Relaxed surfaces of Zn4STe3 (P-43m)

Miller indices refer to the conventional cell with roughly a = 5.9 Å. A slab's termination, or an adsorbate's site, needn't be the most stable one. Unless it was free, the lattice is the bulk crystal's, which may come from another functional.

A (110) slab (3 S, 9 Te and 12 Zn atoms), relaxed in r2SCAN with the first 8 atoms held:
24
Lattice="5.9357 0 0 0 8.3944 0 0 0 24.8878" pbc="T T F"
S 0 0 11.327
Zn 4.547 1.964 11.327
Te 0 4.197 11.327
Zn 4.547 6.431 11.327
Zn 1.389 0 13.291
Te 2.968 2.099 13.426
Te 2.968 6.296 13.426
Zn 1.389 4.197 13.561
Te 0.181 0 6.882
S 0.066 4.197 7.233
Zn 4.953 2.199 7.595
Zn 4.953 6.195 7.595
Zn 1.435 4.197 9.115
Te 2.952 2.061 9.223
Te 2.952 6.333 9.223
Zn 1.288 0 9.279
Te 5.905 0 15.499
S 5.886 4.197 15.457
Zn 4.478 2.242 15.63
Zn 4.478 6.152 15.63
Zn 1.682 4.197 16.965
Zn 1.995 0 17.089
Te 3.059 2.201 17.844
Te 3.059 6.193 17.844

A (110) slab (6 S, 18 Te and 24 Zn atoms), relaxed in r2SCAN:
48
Lattice="8.3944 0 0 0 11.8714 0 0 0 26.8516" pbc="T T F"
Te 5.553 2.6 6.752
Te 2.842 8.536 6.752
Zn 4.855 4.485 8.068
Zn 3.539 10.42 8.068
Zn 6.39 1.636 8.971
Te 0.027 5.829 8.963
Zn 2.004 7.572 8.971
Te 8.367 11.765 8.963
S 4.151 0.092 9.503
S 4.244 6.028 9.503
Zn 2.077 1.112 9.684
Zn 6.318 7.047 9.684
Te 6.393 2.981 11.283
Te 2.076 3.097 11.322
Zn 4.288 4.512 11.326
Te 2.002 8.916 11.283
Te 6.318 9.032 11.322
Zn 4.106 10.448 11.326
Zn 8.375 4.751 11.366
Zn 0.019 10.686 11.366
S 0.037 0.072 13.426
Te 4.194 0.097 13.426
Zn 6.492 1.441 13.426
Zn 1.949 1.505 13.426
Te 4.2 6.032 13.426
S 8.358 6.008 13.426
Zn 1.902 7.377 13.426
Zn 6.446 7.44 13.426
Te 2.076 3.097 15.53
Zn 4.288 4.512 15.526
Zn 8.375 4.751 15.486
Te 6.318 9.032 15.53
Zn 4.106 10.448 15.526
Zn 0.019 10.686 15.486
Te 6.393 2.981 15.569
Te 2.002 8.916 15.569
Zn 2.077 1.112 17.168
Zn 6.318 7.047 17.168
S 4.151 0.092 17.348
S 4.244 6.028 17.348
Zn 6.39 1.636 17.881
Te 0.027 5.829 17.889
Zn 2.004 7.572 17.881
Te 8.367 11.765 17.889
Zn 4.855 4.485 18.784
Zn 3.539 10.42 18.784
Te 5.553 2.6 20.099
Te 2.842 8.536 20.099

A (100) slab (3 S, 9 Te and 12 Zn atoms), relaxed in r2SCAN with the first 14 atoms held:
24
Lattice="5.9357 0 0 0 5.9357 0 0 0 32.0671" pbc="T T F"
Te 2.968 0 11.486
Te 0 2.968 11.486
Zn 4.547 1.389 13.066
Zn 1.389 4.547 13.066
S 0 0 14.454
Te 2.968 2.968 14.454
Zn 1.389 1.389 15.843
Zn 4.547 4.547 15.843
Te 2.968 0 17.422
Te 0 2.968 17.422
Zn 4.547 1.389 19.001
Zn 1.389 4.547 19.001
S 0 0 20.39
Te 2.968 2.968 20.39
Te 3.111 2.824 8.22
Zn 1.392 4.544 8.341
S 5.831 0.104 8.687
Zn 1.46 1.466 9.892
Zn 4.47 4.476 9.892
Zn 1.361 1.372 21.799
Zn 4.564 4.574 21.799
Te 0.222 3.184 23.427
Te 2.752 5.713 23.427
Zn 4.314 1.621 23.562

A (331) slab (8 S, 24 Te and 32 Zn atoms), relaxed in r2SCAN with the first 27 atoms held:
64
Lattice="8.3944 0 0 4.1972 18.2951 0 0 0 24.2858" pbc="T T F"
Zn 2.233 3.463 10.028
Zn 6.161 3.463 10.028
Zn 4.197 12.394 10.116
S 4.197 4.814 10.347
Te 8.394 4.814 10.347
Te 6.296 13.962 10.347
Te 10.493 13.962 10.347
Zn 8.394 18.233 11.215
Zn 2.233 9.24 11.39
Zn 6.161 9.24 11.39
Zn 4.197 18.171 11.478
Te 2.099 1.444 11.709
Te 6.296 1.444 11.709
S 4.197 10.592 11.709
Te 8.394 10.592 11.709
Zn 4.197 5.716 12.577
Zn 8.394 5.654 12.839
Zn 6.161 15.018 12.752
Zn 10.628 15.018 12.752
Te 2.099 7.222 13.071
Te 6.296 7.222 13.071
S 4.197 16.369 13.071
Te 8.394 16.369 13.071
Zn 4.197 11.493 13.939
Zn 1.964 2.5 14.114
Zn 6.431 2.5 14.114
Zn 8.394 11.431 14.201
Te 2.208 2.701 7.437
Te 6.186 2.701 7.437
Te 4.197 11.949 7.436
S 8.394 11.7 7.67
Zn 6.382 10.669 7.792
Zn 10.406 10.669 7.792
Zn 4.197 1.185 7.939
Zn 8.394 1.544 7.87
Te 2.169 8.26 8.759
Te 6.225 8.26 8.759
Te 4.197 17.409 8.776
S 8.394 17.374 8.912
Zn 6.429 16.179 9.148
Zn 10.359 16.179 9.148
Zn 4.197 6.768 9.276
Zn 8.394 7.07 9.282
Zn 8.394 12.441 9.901
Te 4.197 3.871 14.347
S 8.394 3.856 14.282
Te 6.287 13.006 14.394
Te 10.502 13.006 14.394
Zn 4.197 17.445 15.434
Zn 1.982 8.454 15.631
Zn 6.413 8.454 15.631
S 8.394 9.659 15.624
Zn 8.394 17.584 15.601
Te 2.033 0.681 15.94
Te 6.362 0.681 15.94
Te 4.197 9.824 15.907
Zn 8.394 5.244 16.158
Zn 4.197 5.544 16.35
Zn 6.393 14.706 16.395
Zn 10.396 14.706 16.395
S 8.394 15.627 16.923
Te 1.995 6.375 17.289
Te 6.399 6.375 17.289
Te 4.197 15.603 17.363

A (211) slab (5 S, 15 Te and 20 Zn atoms), relaxed in r2SCAN with the first 13 atoms held:
40
Lattice="8.3944 0 0 0 10.281 0 0 0 26.4541" pbc="T T F"
Te 2.099 3.427 11.976
Te 6.296 3.427 11.976
Zn 1.964 6.052 12.054
Zn 6.431 6.052 12.054
Zn 4.197 9.479 13.032
S 0 6.854 13.188
Te 4.197 6.854 13.188
Zn 0 9.259 13.188
Te 2.099 0 14.4
Te 6.296 0 14.4
Zn 2.233 2.625 14.478
Zn 6.161 2.625 14.478
Zn 0 6.052 15.456
Te 6.409 10.239 6.859
Zn 6.504 2.297 7.783
Te 4.049 3.122 8.109
S 0.036 3.344 8.47
Zn 8.248 5.502 8.923
Zn 4.2 5.471 8.951
Zn 6.073 9.624 9.254
Te 2.05 6.857 9.458
Te 6.229 6.919 9.557
Zn 2.266 9.377 10.122
Zn 4.184 2.438 10.629
Zn 0.011 2.567 10.652
Te 8.326 10.221 10.726
S 4.25 0.006 10.776
S 4.194 3.468 15.582
Te 0 3.416 15.678
Zn 3.93 5.908 15.656
Te 6.196 6.969 16.632
Zn 1.939 9.362 16.893
Zn 6.278 9.647 17.019
Te 1.931 6.717 17.072
Zn 4.551 2.343 17.556
Zn 7.935 2.014 17.813
S 8.34 10.126 17.969
Zn 6.552 5.237 18.328
Te 4.037 10.263 18.285
Te 6.251 3.11 19.501
